Relaxed structures: P21/c HfO2(11-1) on P21/m ZrSe3(101)

2 cells of HfO2(11-1) on 2 of ZrSe3(101), with [011] along [010]; the film is strained by +5.0% and −4.9% in the plane and +0.1% along its normal. The learned potential PET-MAD placed the film on the substrate, for up to three pairs of terminations. DFT then relaxed up to 6 Å on each side of the interface, with the rest of the substrate held and the rest of the film rigid, and the same atoms of each slab alone.

The interface (48 Hf, 96 O, 60 Se and 20 Zr atoms), relaxed in r2SCAN+rVV10:
224
Lattice="7.522 0 0 0 11.5676 0 0 0 56" pbc="T T F"
Se 0.944 5.715 7.525
Se 4.705 5.715 7.525
Se 2.823 8.682 7.774
Se 6.584 8.682 7.774
Se 2.817 0.555 8.771
Se 6.578 0.555 8.771
Zr 0.94 10.082 9.059
Zr 4.701 10.082 9.059
Se 0.937 4.287 9.388
Se 4.698 4.287 9.388
Zr 2.82 6.308 9.428
Zr 6.581 6.308 9.428
Se 0.94 7.868 10.669
Se 4.701 7.868 10.669
Se 2.827 10.998 10.839
Se 6.588 10.998 10.839
Se 0.941 2.505 12.027
Se 4.702 2.505 12.027
Se 2.822 5.49 12.25
Se 6.583 5.49 12.25
Zr 0.94 7.11 13.404
Zr 4.701 7.11 13.404
Se 2.821 9.134 13.415
Se 6.582 9.134 13.415
Se 0.94 1.105 13.909
Se 4.701 1.105 13.909
Zr 2.821 3.129 13.92
Zr 6.582 3.129 13.92
Se 0.94 4.755 15.065
Se 4.701 4.755 15.065
Se 2.821 7.734 15.308
Se 6.582 7.734 15.308
Se 0.94 10.958 16.449
Se 4.701 10.958 16.449
Se 2.821 2.369 16.692
Se 6.582 2.369 16.692
Zr 0.94 3.995 17.837
Zr 4.701 3.995 17.837
Se 2.821 6.019 17.847
Se 6.582 6.019 17.847
Se 0.94 9.557 18.342
Se 4.701 9.557 18.342
Zr 2.821 0.013 18.352
Zr 6.582 0.013 18.352
Se 0.94 1.639 19.497
Se 4.701 1.639 19.497
Se 2.821 4.618 19.74
Se 6.582 4.618 19.74
Se 0.94 7.843 20.881
Se 4.701 7.843 20.881
Se 2.821 10.822 21.124
Se 6.582 10.822 21.124
Zr 0.94 0.88 22.269
Zr 4.701 0.88 22.269
Se 2.821 2.903 22.28
Se 6.582 2.903 22.28
Se 0.94 6.442 22.774
Se 4.701 6.442 22.774
Zr 2.821 8.466 22.785
Zr 6.582 8.466 22.785
Se 0.937 10.098 23.912
Se 4.697 10.107 23.881
Se 2.824 1.505 24.167
Se 6.576 1.529 24.177
Se 6.596 7.653 25.538
Se 2.779 7.676 25.592
Se 4.606 4.631 25.935
Se 1.11 4.325 26.174
Zr 4.653 9.407 26.556
Se 6.602 11.452 26.648
Zr 0.9 9.373 26.651
Se 2.801 11.468 26.751
Zr 6.609 5.515 27.497
Se 4.868 3.444 27.961
Zr 2.948 5.449 28.061
Se 0.887 3.573 28.402
Se 4.804 7.315 28.378
Se 6.444 9.924 28.401
Se 0.892 7.178 28.531
Se 2.773 9.974 28.564
O 3.349 5.473 30.117
O 0.141 11.265 30.398
O 2.847 2.663 30.69
O 6.413 2.338 30.823
O 2.69 8.143 30.839
O 6.045 5.805 30.903
O 6.567 8.375 30.91
Hf 4.568 7.13 31.121
Hf 0.801 1.331 31.214
O 4.889 11.178 31.256
Hf 0.751 7.438 31.351
O 2.548 0.377 31.54
Hf 4.364 1.597 31.476
O 0.99 5.427 31.486
Hf 6.735 4.177 31.727
Hf 3.076 10.017 31.711
Hf 2.723 4.397 31.75
Hf 6.627 10.252 31.752
O 4.772 3.609 32.279
O 1.11 9.427 32.277
O 0.931 3.104 32.425
O 4.623 8.845 32.419
O 3.656 6.13 32.666
O 7.375 0.449 32.776
O 4.107 1.46 33.45
O 0.27 7.271 33.388
O 6.754 4.63 33.761
O 3.064 10.408 33.779
O 6.584 9.89 33.928
O 2.816 4.096 33.956
Hf 1.065 9.025 34.334
Hf 4.828 3.261 34.359
Hf 4.639 9.233 34.543
O 6.529 2.283 34.612
Hf 0.864 3.462 34.553
O 2.76 8.037 34.572
O 1.413 1.543 34.738
Hf 3.306 6.111 34.722
O 5.156 7.303 34.703
Hf 7.058 0.34 34.773
Hf 3.069 0.519 34.999
Hf 6.846 6.325 34.972
O 1.325 5.498 35.365
O 5.097 11.276 35.382
O 4.875 4.957 35.537
O 1.132 10.737 35.523
O 3.91 2.252 35.883
O 0.149 8.036 35.883
O 0.479 3.43 36.576
O 4.24 9.214 36.576
O 7.028 0.735 36.923
O 3.267 6.519 36.923
O 3.058 0.19 37.093
O 6.819 5.974 37.093
Hf 1.322 5.154 37.476
Hf 5.083 10.938 37.476
O 3.003 4.15 37.719
Hf 4.844 5.356 37.701
O 6.764 9.934 37.719
Hf 1.083 11.14 37.701
Hf 3.549 2.225 37.899
O 5.39 3.431 37.884
Hf 7.31 8.009 37.899
O 1.629 9.215 37.884
Hf 7.073 2.427 38.124
Hf 3.312 8.211 38.124
O 1.573 1.606 38.504
O 5.334 7.39 38.504
O 5.118 1.061 38.679
O 1.357 6.845 38.679
O 0.394 4.151 39.024
O 4.155 9.935 39.024
O 4.485 5.33 39.717
O 0.724 11.114 39.717
O 3.513 2.634 40.064
O 7.274 8.418 40.064
O 7.064 2.089 40.234
O 3.303 7.873 40.234
Hf 1.568 1.269 40.617
Hf 5.329 7.053 40.617
Hf 5.09 1.472 40.842
Hf 1.329 7.256 40.842
O 3.248 0.266 40.861
O 7.009 6.05 40.861
Hf 0.033 4.125 41.04
O 1.875 5.33 41.025
Hf 3.794 9.909 41.04
O 5.636 11.114 41.025
Hf 3.557 4.327 41.265
Hf 7.318 10.111 41.265
O 5.579 3.506 41.645
O 1.818 9.29 41.645
O 1.603 2.96 41.821
O 5.364 8.744 41.821
O 0.639 0.267 42.165
O 4.401 6.051 42.165
O 4.731 1.446 42.858
O 0.97 7.229 42.858
O 7.519 4.534 43.205
O 3.758 10.318 43.205
O 3.549 3.985 43.363
O 7.31 9.769 43.363
Hf 5.568 3.174 43.747
Hf 1.807 8.958 43.747
O 7.237 2.177 44.048
Hf 1.589 3.364 43.988
O 3.476 7.961 44.048
Hf 5.35 9.148 43.988
O 2.119 1.423 44.13
O 5.88 7.207 44.13
Hf 0.23 0.24 44.202
Hf 3.991 6.024 44.202
Hf 3.815 0.435 44.404
Hf 0.054 6.219 44.404
O 2.056 5.374 44.817
O 5.817 11.158 44.817
O 5.597 4.855 44.968
O 1.836 10.639 44.968
O 4.562 2.23 45.334
O 0.801 8.014 45.334
O 1.319 3.263 46.015
O 5.08 9.046 46.015
O 0.23 0.585 46.328
O 3.991 6.369 46.328
O 3.812 0.066 46.469
O 0.051 5.85 46.469
Hf 5.604 5.28 47.022
Hf 1.843 11.064 47.022
Hf 2.056 5.022 47.096
Hf 5.817 10.806 47.096
Hf 4.282 2.094 47.31
Hf 0.521 7.878 47.31
O 6.138 3.366 47.351
O 2.377 9.15 47.351
Hf 0.384 2.387 47.543
Hf 4.145 8.171 47.543
O 3.803 4.09 47.582
O 0.042 9.874 47.582
O 2.211 1.298 47.995
O 5.972 7.082 47.995
O 5.777 1.018 48.078
O 2.016 6.802 48.078
O 1.103 3.962 48.462
O 4.864 9.745 48.462

The slab of P21/m ZrSe3(101) alone (60 Se and 20 Zr atoms), relaxed in r2SCAN+rVV10:
80
Lattice="7.522 0 0 0 11.5676 0 0 0 34.56" pbc="T T F"
Se 0.944 5.715 6.708
Se 4.705 5.715 6.708
Se 2.823 8.682 6.957
Se 6.584 8.682 6.957
Se 2.817 0.555 7.955
Se 6.578 0.555 7.955
Zr 0.94 10.082 8.242
Zr 4.701 10.082 8.242
Se 0.937 4.287 8.571
Se 4.698 4.287 8.571
Zr 2.82 6.308 8.611
Zr 6.581 6.308 8.611
Se 0.94 7.868 9.852
Se 4.701 7.868 9.852
Se 2.827 10.998 10.023
Se 6.588 10.998 10.023
Se 0.941 2.505 11.211
Se 4.702 2.505 11.211
Se 2.822 5.49 11.434
Se 6.583 5.49 11.434
Zr 0.94 7.11 12.588
Zr 4.701 7.11 12.588
Se 2.821 9.134 12.598
Se 6.582 9.134 12.598
Se 0.94 1.105 13.093
Se 4.701 1.105 13.093
Zr 2.821 3.129 13.103
Zr 6.582 3.129 13.103
Se 0.94 4.755 14.248
Se 4.701 4.755 14.248
Se 2.821 7.734 14.491
Se 6.582 7.734 14.491
Se 0.94 10.958 15.633
Se 4.701 10.958 15.633
Se 2.821 2.369 15.875
Se 6.582 2.369 15.875
Zr 0.94 3.995 17.02
Zr 4.701 3.995 17.02
Se 2.821 6.019 17.031
Se 6.582 6.019 17.031
Zr 2.821 0.013 17.536
Zr 6.582 0.013 17.536
Se 0.94 9.557 17.525
Se 4.701 9.557 17.525
Se 0.94 1.639 18.681
Se 4.701 1.639 18.681
Se 2.821 4.618 18.924
Se 6.582 4.618 18.924
Se 0.94 7.843 20.065
Se 4.701 7.843 20.065
Se 2.821 10.822 20.308
Se 6.582 10.822 20.308
Zr 0.94 0.88 21.453
Zr 4.701 0.88 21.453
Se 2.821 2.903 21.463
Se 6.582 2.903 21.463
Se 0.94 6.442 21.958
Se 4.701 6.442 21.958
Zr 2.821 8.466 21.968
Zr 6.582 8.466 21.968
Se 0.94 10.089 23.129
Se 4.701 10.089 23.129
Se 2.821 1.5 23.35
Se 6.582 1.5 23.35
Se 0.939 4.559 24.549
Se 4.7 4.559 24.549
Se 2.82 7.7 24.689
Se 6.581 7.7 24.689
Zr 0.94 9.266 25.931
Zr 4.701 9.266 25.931
Se 2.82 11.282 25.985
Se 6.581 11.282 25.985
Zr 2.82 5.509 26.32
Zr 6.581 5.509 26.32
Se 0.939 3.472 26.634
Se 4.7 3.472 26.634
Se 0.939 6.922 27.6
Se 4.7 6.922 27.6
Se 2.821 9.837 27.837
Se 6.582 9.837 27.837

The strained slab of P21/c HfO2(11-1) alone (48 Hf and 96 O atoms), relaxed in r2SCAN+rVV10:
144
Lattice="7.522 0 0 0 11.5676 0 0 0 32" pbc="T T F"
O 3.759 5.519 6.915
O 7.518 11.301 6.915
O 2.866 2.681 7.296
O 6.625 8.463 7.297
O 6.424 2.395 7.387
O 2.662 8.178 7.389
Hf 0.726 1.306 7.827
O 1.073 5.385 7.823
Hf 4.49 7.091 7.827
O 4.833 11.169 7.822
O 2.498 0.33 8.017
O 6.261 6.113 8.018
Hf 4.353 1.599 8.063
Hf 0.592 7.383 8.064
Hf 2.828 4.456 8.283
Hf 6.586 10.238 8.284
Hf 6.796 4.205 8.354
Hf 3.034 9.989 8.355
O 4.824 3.62 8.907
O 1.062 9.404 8.907
O 0.884 3.1 9.047
O 4.645 8.886 9.047
O 7.338 0.421 9.367
O 3.58 6.205 9.367
O 4.063 1.46 10.04
O 0.303 7.243 10.04
O 6.791 4.621 10.402
O 3.03 10.405 10.402
O 2.819 4.1 10.561
O 6.58 9.883 10.562
Hf 4.818 3.253 10.971
Hf 1.057 9.037 10.971
O 6.513 2.264 11.23
Hf 0.88 3.452 11.166
O 2.752 8.048 11.229
Hf 4.641 9.236 11.167
O 1.398 1.522 11.337
O 5.16 7.307 11.337
Hf 7.044 0.327 11.389
Hf 3.283 6.111 11.389
Hf 3.061 0.516 11.625
Hf 6.822 6.3 11.625
O 1.322 5.489 12.005
O 5.083 11.273 12.005
O 4.885 4.953 12.159
O 1.124 10.736 12.159
O 3.905 2.24 12.512
O 0.144 8.024 12.512
O 0.474 3.419 13.205
O 4.235 9.203 13.205
O 7.024 0.723 13.552
O 3.263 6.507 13.552
O 3.053 0.178 13.722
O 6.814 5.962 13.722
Hf 1.318 5.142 14.105
Hf 5.079 10.926 14.105
O 2.998 4.139 14.349
Hf 4.84 5.345 14.33
O 6.759 9.922 14.349
Hf 1.079 11.129 14.33
Hf 3.544 2.214 14.528
O 5.386 3.42 14.513
Hf 7.306 7.998 14.528
O 1.625 9.203 14.513
Hf 7.068 2.416 14.753
Hf 3.307 8.2 14.753
O 1.569 1.595 15.133
O 5.33 7.379 15.133
O 5.114 1.05 15.309
O 1.353 6.833 15.309
O 0.39 4.14 15.653
O 4.151 9.924 15.653
O 4.481 5.319 16.346
O 0.72 11.102 16.346
O 3.508 2.623 16.693
O 7.269 8.407 16.693
O 7.059 2.078 16.863
O 3.299 7.862 16.863
Hf 1.563 1.258 17.247
Hf 5.324 7.042 17.247
O 3.244 0.254 17.49
Hf 5.085 1.46 17.471
O 7.005 6.038 17.49
Hf 1.324 7.244 17.471
Hf 0.029 4.114 17.669
O 1.87 5.319 17.654
Hf 3.79 9.898 17.669
O 5.631 11.103 17.654
Hf 3.553 4.316 17.894
Hf 7.314 10.1 17.894
O 5.575 3.495 18.274
O 1.814 9.278 18.274
O 1.598 2.949 18.45
O 5.359 8.733 18.45
O 0.635 0.256 18.795
O 4.396 6.04 18.795
O 4.726 1.434 19.488
O 0.965 7.218 19.488
O 7.514 4.522 19.834
O 3.753 10.306 19.834
O 3.544 3.974 19.993
O 7.305 9.758 19.993
Hf 5.564 3.163 20.376
Hf 1.802 8.946 20.376
Hf 1.585 3.353 20.617
Hf 5.346 9.137 20.617
O 7.232 2.166 20.677
O 3.471 7.95 20.677
Hf 0.226 0.228 20.831
O 2.114 1.412 20.759
Hf 3.987 6.012 20.831
O 5.875 7.196 20.759
Hf 3.81 0.424 21.033
Hf 0.049 6.208 21.033
O 2.052 5.362 21.446
O 5.813 11.146 21.446
O 5.593 4.843 21.598
O 1.832 10.627 21.598
O 4.558 2.219 21.963
O 0.797 8.002 21.963
O 1.315 3.251 22.644
O 5.076 9.035 22.644
O 0.226 0.574 22.958
O 3.987 6.358 22.958
O 3.808 0.055 23.098
O 0.047 5.839 23.098
Hf 2.052 5.011 23.725
Hf 5.6 5.269 23.651
Hf 5.813 10.795 23.725
Hf 1.839 11.052 23.651
Hf 4.278 2.083 23.94
Hf 0.517 7.867 23.94
O 6.134 3.354 23.98
O 2.373 9.138 23.98
Hf 0.379 2.376 24.172
O 3.799 4.079 24.211
Hf 4.14 8.16 24.172
O 0.038 9.863 24.211
O 2.207 1.287 24.624
O 5.968 7.071 24.624
O 5.772 1.006 24.708
O 2.011 6.79 24.708
O 1.098 3.95 25.091
O 4.859 9.734 25.091

The interface (48 Hf, 96 O, 60 Se and 20 Zr atoms), relaxed in r2SCAN+rVV10:
224
Lattice="7.522 0 0 0 11.5676 0 0 0 60.48" pbc="T T F"
Se 0.943 6.15 7.593
Se 4.704 6.15 7.593
Se 0.938 4.423 9.201
Se 4.699 4.423 9.201
Zr 2.821 6.401 9.617
Zr 6.582 6.401 9.617
Se 0.94 8.044 10.58
Se 4.701 8.044 10.58
Se 0.936 2.537 11.89
Se 4.697 2.537 11.89
Se 2.819 5.499 12.2
Se 6.58 5.499 12.2
Zr 0.936 7.157 13.302
Zr 4.697 7.157 13.302
Se 2.813 9.156 13.332
Se 6.574 9.156 13.332
Se 0.943 1.106 13.744
Se 4.704 1.106 13.744
Zr 2.819 3.13 13.807
Zr 6.58 3.13 13.807
Se 0.94 4.755 14.956
Se 4.701 4.755 14.956
Se 2.821 7.734 15.199
Se 6.582 7.734 15.199
Se 0.94 10.958 16.34
Se 4.701 10.958 16.34
Se 2.821 2.369 16.583
Se 6.582 2.369 16.583
Zr 0.94 3.995 17.728
Zr 4.701 3.995 17.728
Se 2.821 6.019 17.739
Se 6.582 6.019 17.739
Zr 2.821 0.013 18.243
Zr 6.582 0.013 18.243
Se 0.94 9.557 18.233
Se 4.701 9.557 18.233
Se 0.94 1.639 19.389
Se 4.701 1.639 19.389
Se 2.821 4.618 19.631
Se 6.582 4.618 19.631
Se 0.94 7.843 20.773
Se 4.701 7.843 20.773
Se 2.821 10.822 21.015
Se 6.582 10.822 21.015
Zr 0.94 0.88 22.161
Zr 4.701 0.88 22.161
Se 2.821 2.903 22.171
Se 6.582 2.903 22.171
Se 0.94 6.442 22.666
Se 4.701 6.442 22.666
Zr 2.821 8.466 22.676
Zr 6.582 8.466 22.676
Se 0.94 10.092 23.821
Se 4.701 10.092 23.821
Se 2.821 1.503 24.064
Se 6.582 1.503 24.064
Se 0.94 4.727 25.205
Se 4.701 4.727 25.205
Se 2.821 7.706 25.448
Se 6.582 7.706 25.448
Zr 0.94 9.339 26.594
Zr 4.701 9.339 26.594
Se 6.583 11.353 26.637
Se 2.821 11.358 26.68
Se 0.935 3.313 27.081
Se 4.71 3.312 27.08
Zr 2.823 5.308 27.099
Zr 6.583 5.318 27.11
Se 0.954 6.981 28.205
Se 4.691 6.984 28.208
Se 2.819 9.899 28.522
Se 6.58 9.94 28.515
Se 2.824 4.397 29.788
Se 6.581 4.379 29.818
Zr 0.923 6.036 30.75
Zr 4.697 6.037 30.754
Se 6.624 8.036 31.11
Se 2.825 7.962 31.38
Se 2.806 6.084 32.812
Se 6.526 6.321 32.752
O 5.755 4.831 34.718
O 1.97 10.63 34.71
O 4.854 2.029 35.086
O 1.028 7.804 35.139
O 0.895 1.744 35.156
O 4.637 7.513 35.221
Hf 2.697 0.642 35.614
Hf 6.524 6.472 35.614
O 6.802 10.509 35.61
O 3.071 4.712 35.658
O 0.736 5.427 35.747
Hf 2.582 6.731 35.81
O 4.474 11.244 35.807
Hf 6.328 0.938 35.856
Hf 4.822 3.79 36.106
Hf 1.03 9.587 36.095
Hf 1.263 3.534 36.151
Hf 5.004 9.335 36.154
O 6.819 2.942 36.704
O 3.028 8.757 36.69
O 2.869 2.422 36.846
O 6.616 8.23 36.849
O 5.603 5.537 37.16
O 1.778 11.342 37.158
O 6.04 0.798 37.833
O 2.279 6.583 37.814
O 1.251 3.96 38.194
O 5.004 9.747 38.194
O 4.803 3.437 38.353
O 1.034 9.227 38.354
Hf 6.804 2.593 38.769
Hf 3.031 8.37 38.753
O 0.973 1.605 39.031
Hf 2.86 2.791 38.961
O 4.732 7.389 39.015
Hf 6.616 8.577 38.965
O 3.376 0.861 39.134
O 7.144 6.653 39.135
Hf 5.271 5.454 39.17
Hf 1.503 11.234 39.185
Hf 1.288 5.645 39.408
Hf 5.039 11.425 39.417
O 3.305 4.829 39.793
O 7.061 10.615 39.797
O 6.867 4.294 39.948
O 3.101 10.071 39.948
O 5.885 1.583 40.302
O 2.124 7.367 40.302
O 2.454 2.761 40.995
O 6.215 8.545 40.995
O 1.481 0.066 41.342
O 5.242 5.849 41.342
O 1.272 5.305 41.512
O 5.033 11.088 41.512
Hf 3.297 4.485 41.895
Hf 7.058 10.268 41.895
O 4.978 3.481 42.139
Hf 6.819 4.687 42.12
O 1.217 9.265 42.139
Hf 3.058 10.471 42.12
Hf 5.524 1.557 42.318
O 7.365 2.762 42.303
Hf 1.763 7.34 42.318
O 3.604 8.546 42.303
Hf 1.526 1.758 42.543
Hf 5.287 7.542 42.543
O 3.548 0.937 42.923
O 7.309 6.721 42.923
O 7.093 0.392 43.099
O 3.332 6.176 43.099
O 2.369 3.482 43.443
O 6.13 9.266 43.443
O 6.46 4.661 44.136
O 2.699 10.445 44.136
O 5.488 1.965 44.483
O 1.727 7.749 44.483
O 1.517 1.42 44.653
O 5.278 7.204 44.653
Hf 3.543 0.6 45.037
Hf 7.304 6.384 45.037
Hf 7.065 0.803 45.261
O 1.462 5.381 45.28
Hf 3.304 6.587 45.261
O 5.223 11.164 45.28
O 3.85 4.662 45.444
O 0.089 10.445 45.444
Hf 2.008 3.456 45.459
Hf 5.769 9.24 45.459
Hf 5.532 3.658 45.684
Hf 1.771 9.442 45.684
O 0.032 2.837 46.064
O 3.793 8.621 46.064
O 3.578 2.292 46.24
O 7.339 8.075 46.24
O 6.375 5.382 46.585
O 2.615 11.166 46.585
O 6.706 0.777 47.278
O 2.945 6.561 47.278
O 1.972 3.865 47.624
O 5.733 9.649 47.624
O 5.524 3.316 47.783
O 1.763 9.1 47.783
Hf 0.021 2.505 48.166
Hf 3.782 8.289 48.166
Hf 3.564 2.696 48.407
Hf 7.325 8.479 48.407
O 4.094 0.754 48.549
O 1.69 1.508 48.467
O 0.333 6.538 48.549
O 5.451 7.292 48.467
Hf 5.966 5.354 48.621
Hf 2.205 11.138 48.621
Hf 2.029 5.55 48.823
Hf 5.79 11.334 48.823
O 4.032 4.705 49.236
O 0.271 10.489 49.236
O 0.05 4.186 49.388
O 3.811 9.97 49.388
O 6.537 1.561 49.753
O 2.776 7.345 49.753
O 3.294 2.594 50.434
O 7.055 8.377 50.434
O 5.966 5.7 50.748
O 2.205 11.484 50.748
O 2.026 5.181 50.888
O 5.787 10.965 50.888
Hf 0.057 4.611 51.441
Hf 3.818 10.395 51.441
Hf 4.031 4.354 51.515
Hf 0.27 10.137 51.515
Hf 6.257 1.425 51.73
Hf 2.496 7.209 51.73
O 0.592 2.697 51.77
O 4.353 8.481 51.77
Hf 2.359 1.718 51.962
O 5.778 3.421 52.001
Hf 6.12 7.502 51.962
O 2.017 9.205 52.001
O 4.186 0.629 52.414
O 0.425 6.413 52.414
O 0.23 0.349 52.498
O 3.991 6.133 52.498
O 3.078 3.293 52.881
O 6.839 9.076 52.881

The slab of P21/m ZrSe3(101) alone (60 Se and 20 Zr atoms), relaxed in r2SCAN+rVV10:
80
Lattice="7.522 0 0 0 11.5676 0 0 0 38.4" pbc="T T F"
Se 0.943 6.15 6.587
Se 4.704 6.15 6.587
Se 0.938 4.423 8.195
Se 4.699 4.423 8.195
Zr 2.821 6.401 8.611
Zr 6.582 6.401 8.611
Se 0.94 8.044 9.575
Se 4.701 8.044 9.575
Se 0.936 2.537 10.884
Se 4.697 2.537 10.884
Se 2.819 5.499 11.194
Se 6.58 5.499 11.194
Zr 0.936 7.157 12.296
Zr 4.697 7.157 12.296
Se 2.813 9.156 12.326
Se 6.574 9.156 12.326
Se 0.943 1.106 12.738
Se 4.704 1.106 12.738
Zr 2.819 3.13 12.802
Zr 6.58 3.13 12.802
Se 0.94 4.755 13.95
Se 4.701 4.755 13.95
Se 2.821 7.734 14.193
Se 6.582 7.734 14.193
Se 0.94 10.958 15.334
Se 4.701 10.958 15.334
Se 2.821 2.369 15.577
Se 6.582 2.369 15.577
Zr 0.94 3.995 16.722
Zr 4.701 3.995 16.722
Se 2.821 6.019 16.733
Se 6.582 6.019 16.733
Zr 2.821 0.013 17.238
Zr 6.582 0.013 17.238
Se 0.94 9.557 17.227
Se 4.701 9.557 17.227
Se 0.94 1.639 18.383
Se 4.701 1.639 18.383
Se 2.821 4.618 18.626
Se 6.582 4.618 18.626
Se 0.94 7.843 19.767
Se 4.701 7.843 19.767
Se 2.821 10.822 20.01
Se 6.582 10.822 20.01
Zr 0.94 0.88 21.155
Zr 4.701 0.88 21.155
Se 2.821 2.903 21.165
Se 6.582 2.903 21.165
Se 0.94 6.442 21.66
Se 4.701 6.442 21.66
Zr 2.821 8.466 21.67
Zr 6.582 8.466 21.67
Se 0.94 10.092 22.815
Se 4.701 10.092 22.815
Se 2.821 1.503 23.058
Se 6.582 1.503 23.058
Se 0.94 4.727 24.199
Se 4.701 4.727 24.199
Se 2.821 7.706 24.442
Se 6.582 7.706 24.442
Zr 0.94 9.339 25.584
Zr 4.701 9.339 25.584
Se 2.82 11.359 25.648
Se 6.581 11.359 25.648
Se 0.939 3.32 26.082
Se 4.7 3.32 26.082
Zr 2.82 5.319 26.102
Zr 6.581 5.319 26.102
Se 0.94 6.988 27.203
Se 4.7 6.988 27.203
Se 2.821 9.919 27.505
Se 6.582 9.919 27.505
Se 2.819 4.415 28.81
Se 6.58 4.415 28.81
Zr 0.939 6.064 29.767
Zr 4.7 6.064 29.767
Se 2.819 8.04 30.205
Se 6.58 8.04 30.204
Se 2.82 6.318 31.805
Se 6.581 6.318 31.805
